Relaxed structures: I4/mmm MoSi2(001) on Pm-3m KZnF3(100)

8 cells of MoSi2(001) on 5 of KZnF3(100), with [1-10] along [012]; the film is strained by −0.3% and −0.3% in the plane and +0.4% along its normal. The learned potential PET-MAD placed the film on the substrate, for up to three pairs of terminations. DFT then relaxed up to 6 Å on each side of the interface, with the rest of the substrate held and the rest of the film rigid, and the same atoms of each slab alone.

The interface (75 F, 25 K, 24 Mo, 48 Si and 25 Zn atoms), relaxed in r2SCAN+rVV10:
197
Lattice="4.0344 8.0688 0 -8.0688 4.0344 0 0 0 44.8" pbc="T T F"
F -2.022 2.016 6.947
F -6.057 6.05 6.947
F -2.022 6.05 6.947
F 2.012 6.05 6.947
F -2.022 10.085 6.947
K -4.037 4.032 7.116
K -0.003 4.032 7.116
K -4.037 8.067 7.116
K -0.003 8.067 7.116
K 4.032 8.067 7.116
Zn -2.021 2.017 8.94
Zn -6.055 6.051 8.94
Zn -2.021 6.051 8.94
Zn 2.014 6.051 8.94
Zn -2.021 10.086 8.94
F -0.003 2.015 8.984
F -6.055 4.034 8.984
F -2.021 4.034 8.984
F 2.014 4.034 8.984
F -4.037 6.049 8.984
F -0.003 6.049 8.984
F -2.021 8.069 8.984
F 2.014 8.069 8.984
F -4.037 10.083 8.984
F -0.003 10.083 8.984
F -2.018 2.016 10.97
K -4.036 4.03 11.006
K -0.002 4.031 11.006
F -6.053 6.05 10.97
F -2.018 6.05 10.97
F 2.016 6.05 10.97
K -4.036 8.065 11.006
K -0.002 8.065 11.006
K 4.033 8.065 11.006
F -2.018 10.085 10.97
F -4.034 2.017 12.986
Zn -2.017 2.017 12.986
F 0 2.017 12.986
F -6.052 4.034 12.986
F -2.017 4.034 12.986
F 2.017 4.034 12.986
Zn -6.052 6.052 12.986
F -4.034 6.052 12.986
Zn -2.017 6.052 12.986
F 0 6.052 12.986
Zn 2.017 6.052 12.986
F -2.017 8.069 12.986
F 2.017 8.069 12.986
F -4.034 10.086 12.986
Zn -2.017 10.086 12.986
K 0 0 15.003
F -2.017 2.017 15.003
K -4.034 4.034 15.003
K 0 4.034 15.003
F -6.052 6.052 15.003
F -2.017 6.052 15.003
F 2.017 6.052 15.003
K -4.034 8.069 15.003
K 0 8.069 15.003
F -2.017 10.086 15.003
F -4.034 2.017 17.02
Zn -2.017 2.017 17.02
F 0 2.017 17.02
F -6.052 4.034 17.02
F -2.017 4.034 17.02
F 2.017 4.034 17.02
Zn -6.052 6.052 17.02
F -4.034 6.052 17.02
Zn -2.017 6.052 17.02
F 0 6.052 17.02
Zn 2.017 6.052 17.02
F -2.017 8.069 17.02
F 2.017 8.069 17.02
F -4.034 10.086 17.02
Zn -2.017 10.086 17.02
K 0 0 19.037
F -2.017 2.017 19.037
K -4.034 4.034 19.037
K 0 4.034 19.037
F -6.052 6.052 19.037
F -2.017 6.052 19.037
F 2.017 6.052 19.037
K -4.034 8.069 19.037
K 0 8.069 19.037
F -2.017 10.086 19.037
F -4.032 6.054 20.899
F 2.019 8.07 20.899
F 0.043 2.003 21.02
F -2.031 3.995 21.017
F 2.035 4.075 21.021
F -0.038 6.068 21.018
Zn -2.015 10.087 20.981
Zn -1.993 1.998 21.07
Zn -2.035 6.03 21.07
Zn -6.029 6.075 21.071
Zn 1.997 6.073 21.071
F -6.057 3.976 21.152
F -2.006 8.128 21.154
F -3.973 10.079 21.154
F -0.057 10.096 21.152
F -1.97 1.832 23.022
K -4.103 4.048 23.05
K 0.001 4.038 22.967
F -2.202 6.005 23.022
F -5.856 6.094 23.023
F 1.975 6.246 23.023
K -3.958 8.054 23.047
K 0.019 8.146 23.049
K -4.044 12.035 23.047
F -2.005 10.09 24.16
F 0.353 1.882 24.664
F -2.156 3.688 24.671
F 2.162 4.384 24.661
F -0.343 6.201 24.667
F -4.027 6.058 24.851
F 2.028 8.072 24.851
Zn -1.538 1.891 25.218
Zn -2.141 5.582 25.215
Zn 1.551 6.184 25.213
Zn -5.917 6.528 25.215
F -5.113 4.082 26.052
F -2.927 8.027 26.051
F 0.058 9.169 26.052
Zn -2.005 10.091 26.058
F -4.066 11.017 26.051
Si -1.102 2.112 27.59
Si -1.913 5.157 27.588
Si 1.131 5.964 27.587
Si -6.13 6.958 27.588
Si -5.075 4.106 27.733
Si -2.964 8.006 27.732
Si 0.081 9.128 27.733
Si -4.089 11.051 27.732
Mo -2.004 10.091 28.792
Mo 0.013 4.04 28.937
Mo -3.037 3.085 28.997
Mo -7.101 5.022 28.996
Mo -4.021 6.056 28.986
Mo -0.939 7.09 28.997
Mo 2.031 8.073 28.986
Mo -5.004 9.026 28.996
Si -1.028 2.043 30.204
Si -1.982 5.081 30.204
Si 1.056 6.034 30.204
Si -6.06 7.032 30.204
Si -5.076 4.044 30.26
Si -2.965 8.068 30.26
Si 0.019 9.129 30.261
Si -4.026 11.052 30.26
Si 0.014 4.039 31.546
Si -3.004 3.047 31.556
Si -7.063 5.055 31.556
Si -4.021 6.056 31.556
Si -0.978 7.057 31.556
Si 2.031 8.073 31.556
Si -5.037 9.065 31.556
Si -2.003 10.091 31.575
Mo -0.995 2.022 32.852
Mo -5.029 4.039 32.852
Mo -2.003 5.048 32.852
Mo 1.023 6.056 32.852
Mo -6.037 7.065 32.852
Mo -3.012 8.073 32.852
Mo 0.014 9.082 32.852
Mo -4.02 11.099 32.852
Si -3.013 3.03 34.125
Si 0.013 4.039 34.125
Si -7.047 5.047 34.125
Si -4.021 6.056 34.125
Si -0.995 7.064 34.125
Si 2.03 8.073 34.125
Si -5.03 9.082 34.125
Si -2.004 10.09 34.125
Si -0.994 2.02 35.43
Si -5.029 4.037 35.43
Si -2.003 5.046 35.43
Si 1.023 6.055 35.43
Si -6.037 7.063 35.43
Si -3.011 8.072 35.43
Si 0.014 9.08 35.43
Si -4.02 11.098 35.43
Mo -3.012 3.029 36.686
Mo 0.014 4.038 36.686
Mo -7.046 5.046 36.686
Mo -4.021 6.055 36.686
Mo -0.995 7.064 36.686
Mo 2.031 8.072 36.686
Mo -5.029 9.081 36.686
Mo -2.003 10.089 36.686
Si -0.993 2.019 37.931
Si -5.027 4.036 37.931
Si -2.002 5.045 37.931
Si 1.024 6.054 37.931
Si -6.036 7.062 37.931
Si -3.01 8.071 37.931
Si 0.016 9.079 37.931
Si -4.019 11.097 37.931

The strained slab of I4/mmm MoSi2(001) alone (24 Mo and 48 Si atoms), relaxed in r2SCAN+rVV10:
72
Lattice="4.0344 8.0688 0 -8.0688 4.0344 0 0 0 24" pbc="T T F"
Si -0.987 2.025 6.916
Si -5.022 4.042 6.915
Si -1.996 5.051 6.916
Si 1.03 6.059 6.916
Si -6.03 7.068 6.916
Si -3.005 8.076 6.916
Si 0.021 9.085 6.916
Si -4.013 11.102 6.916
Mo -3.005 3.033 8.119
Mo 0.021 4.042 8.119
Mo -7.039 5.051 8.119
Mo -4.013 6.059 8.119
Mo -0.987 7.068 8.119
Mo 2.038 8.076 8.119
Mo -5.022 9.085 8.119
Mo -1.996 10.094 8.119
Si -0.987 2.025 9.403
Si -5.022 4.042 9.403
Si -1.996 5.051 9.403
Si 1.03 6.059 9.403
Si -6.03 7.068 9.403
Si -3.005 8.077 9.403
Si 0.021 9.085 9.403
Si -4.013 11.102 9.403
Si -3.005 3.034 10.703
Si 0.021 4.043 10.703
Si -7.04 5.051 10.703
Si -4.014 6.06 10.703
Si -0.988 7.068 10.703
Si 2.038 8.077 10.703
Si -5.022 9.085 10.703
Si -1.997 10.094 10.703
Mo -0.988 2.025 12.002
Mo -5.022 4.043 12.002
Mo -1.997 5.051 12.002
Mo 1.029 6.06 12.002
Mo -6.031 7.068 12.002
Mo -3.005 8.077 12.002
Mo 0.021 9.086 12.002
Mo -4.014 11.103 12.002
Si -3.006 3.034 13.275
Si 0.019 4.042 13.275
Si -7.041 5.051 13.275
Si -4.015 6.059 13.275
Si -0.989 7.068 13.275
Si 2.037 8.077 13.275
Si -5.023 9.085 13.275
Si -1.998 10.094 13.275
Si -0.988 2.024 14.58
Si -5.022 4.041 14.58
Si -1.996 5.05 14.58
Si 1.029 6.058 14.58
Si -6.031 7.067 14.58
Si -3.005 8.075 14.58
Si 0.021 9.084 14.58
Si -4.014 11.101 14.58
Mo -3.006 3.033 15.836
Mo 0.02 4.041 15.836
Mo -7.04 5.05 15.836
Mo -4.014 6.059 15.836
Mo -0.988 7.067 15.836
Mo 2.037 8.076 15.836
Mo -5.023 9.084 15.836
Mo -1.997 10.093 15.836
Si -0.987 2.023 17.081
Si -5.021 4.04 17.081
Si -1.995 5.049 17.081
Si 1.031 6.057 17.081
Si -6.03 7.066 17.081
Si -3.004 8.075 17.081
Si 0.022 9.083 17.081
Si -4.012 11.1 17.081

The interface (75 F, 25 K, 24 Mo, 48 Si and 25 Zn atoms), relaxed in r2SCAN+rVV10:
197
Lattice="4.0344 8.0688 0 -8.0688 4.0344 0 0 0 44.8" pbc="T T F"
F -4.041 2.02 6.732
F -0.006 2.02 6.732
F -6.061 4.033 6.73
F -2.027 4.033 6.73
F 2.008 4.033 6.73
F -4.041 6.055 6.732
F -0.006 6.055 6.732
F -2.027 8.067 6.73
F 2.008 8.067 6.73
F -4.041 10.089 6.732
Zn -2.025 2.018 6.798
Zn -6.059 6.052 6.798
Zn -2.025 6.052 6.798
Zn 2.01 6.052 6.798
Zn -2.025 10.087 6.798
K -4.039 4.034 8.717
K -0.005 4.034 8.717
K -4.039 8.068 8.717
K -0.005 8.068 8.717
K 4.029 8.068 8.717
F -2.021 2.017 8.784
F -6.055 6.051 8.784
F -2.021 6.051 8.784
F 2.013 6.051 8.784
F -2.021 10.085 8.784
Zn -2.021 2.019 10.799
F -0.004 2.017 10.794
F -6.056 4.036 10.796
F -2.022 4.036 10.796
F 2.013 4.036 10.796
Zn -6.055 6.053 10.799
F -4.038 6.051 10.794
Zn -2.021 6.053 10.799
F -0.004 6.051 10.794
Zn 2.013 6.053 10.799
F -2.022 8.071 10.796
F 2.013 8.071 10.796
F -4.038 10.085 10.794
Zn -2.021 10.088 10.799
F -0.004 10.085 10.794
K 0 0 12.809
F -2.017 2.017 12.809
K -4.034 4.034 12.809
K 0 4.034 12.809
F -6.052 6.052 12.809
F -2.017 6.052 12.809
F 2.017 6.052 12.809
K -4.034 8.069 12.809
K 0 8.069 12.809
F -2.017 10.086 12.809
F -4.034 2.017 14.827
Zn -2.017 2.017 14.827
F 0 2.017 14.827
F -6.052 4.034 14.827
F -2.017 4.034 14.827
F 2.017 4.034 14.827
Zn -6.052 6.052 14.827
F -4.034 6.052 14.827
Zn -2.017 6.052 14.827
F 0 6.052 14.827
Zn 2.017 6.052 14.827
F -2.017 8.069 14.827
F 2.017 8.069 14.827
F -4.034 10.086 14.827
Zn -2.017 10.086 14.827
K 0 0 16.844
F -2.017 2.017 16.844
K -4.034 4.034 16.844
K 0 4.034 16.844
F -6.052 6.052 16.844
F -2.017 6.052 16.844
F 2.017 6.052 16.844
K -4.034 8.069 16.844
K 0 8.069 16.844
F -2.017 10.086 16.844
F -4.034 2.017 18.861
Zn -2.017 2.017 18.861
F 0 2.017 18.861
F -6.052 4.034 18.861
F -2.017 4.034 18.861
F 2.017 4.034 18.861
Zn -6.052 6.052 18.861
F -4.034 6.052 18.861
Zn -2.017 6.052 18.861
F 0 6.052 18.861
Zn 2.017 6.052 18.861
F -2.017 8.069 18.861
F 2.017 8.069 18.861
F -4.034 10.086 18.861
Zn -2.017 10.086 18.861
F -2.021 10.085 20.846
K -0.026 0.022 20.857
F -2.091 2.005 20.877
K 0.003 4.035 20.867
K -4.011 4.06 20.859
F -6.041 5.973 20.88
F -2.028 6.129 20.879
F 2.099 6.062 20.882
K -4.057 8.041 20.858
K 0.029 8.045 20.859
F -0.001 2 22.782
F -2.034 4.036 22.776
F -4.034 6.045 22.831
F 0.006 6.073 22.775
F -6.03 8.062 22.782
F 2.025 8.072 22.832
Zn -2.015 10.083 22.788
Zn -2.034 2.028 22.9
Zn -6.059 6.029 22.903
Zn 2.04 6.043 22.907
Zn -2.006 6.069 22.902
F -6.041 3.956 23.03
F -2.024 8.14 23.029
F -3.956 10.092 23.039
F -0.07 10.076 23.019
K -0.01 4.052 24.727
F -1.998 2.055 24.842
F -1.985 6.021 24.839
F 1.992 6.023 24.842
F -6.081 6.06 24.844
K -0.108 0.132 24.864
K -3.924 4.133 24.889
K -4.149 7.918 24.856
K 0.138 7.98 24.869
F -1.686 10.02 26.257
Si -1.705 10.022 27.937
Si -2.691 2.943 28.009
Si 0.327 3.966 27.996
Si -6.73 4.998 28.003
Si -3.716 5.993 27.957
Si -0.714 6.973 28.011
Si 2.319 7.999 27.96
Si -4.747 9.034 28.008
Mo -0.684 1.957 29.204
Mo -4.726 3.965 29.158
Mo -1.696 4.969 29.205
Mo 1.314 5.981 29.213
Mo -5.74 7.005 29.211
Mo -2.715 8.01 29.168
Mo 0.307 9.008 29.165
Mo -3.716 11.032 29.164
Si -2.712 2.955 30.477
Si 0.315 3.967 30.48
Si -6.739 4.978 30.476
Si -3.718 5.986 30.459
Si -0.701 6.996 30.479
Si 2.332 8.004 30.46
Si -4.727 9.019 30.478
Si -1.704 10.022 30.487
Si -0.692 1.953 31.773
Si -4.727 3.97 31.774
Si -1.701 4.976 31.773
Si 1.321 5.985 31.774
Si -5.738 6.997 31.774
Si -2.713 8.003 31.774
Si 0.315 9.011 31.774
Si -3.721 11.031 31.774
Mo -2.711 2.961 33.072
Mo 0.315 3.97 33.072
Mo -6.746 4.978 33.072
Mo -3.72 5.987 33.072
Mo -0.694 6.995 33.072
Mo 2.332 8.004 33.072
Mo -4.728 9.012 33.072
Mo -1.703 10.021 33.072
Si -0.695 1.952 34.345
Si -4.729 3.969 34.345
Si -1.704 4.978 34.345
Si 1.322 5.986 34.345
Si -5.738 6.995 34.345
Si -2.712 8.004 34.345
Si 0.314 9.012 34.345
Si -3.721 11.029 34.345
Si -2.711 2.959 35.65
Si 0.315 3.968 35.65
Si -6.745 4.977 35.65
Si -3.72 5.985 35.65
Si -0.694 6.994 35.65
Si 2.332 8.002 35.65
Si -4.728 9.011 35.65
Si -1.703 10.02 35.65
Mo -0.694 1.951 36.906
Mo -4.729 3.968 36.906
Mo -1.703 4.977 36.906
Mo 1.323 5.986 36.906
Mo -5.737 6.994 36.906
Mo -2.712 8.003 36.906
Mo 0.314 9.011 36.906
Mo -3.72 11.029 36.906
Si -2.71 2.958 38.151
Si 0.316 3.967 38.151
Si -6.744 4.976 38.151
Si -3.718 5.984 38.151
Si -0.693 6.993 38.151
Si 2.333 8.002 38.151
Si -4.727 9.01 38.151
Si -1.701 10.019 38.151
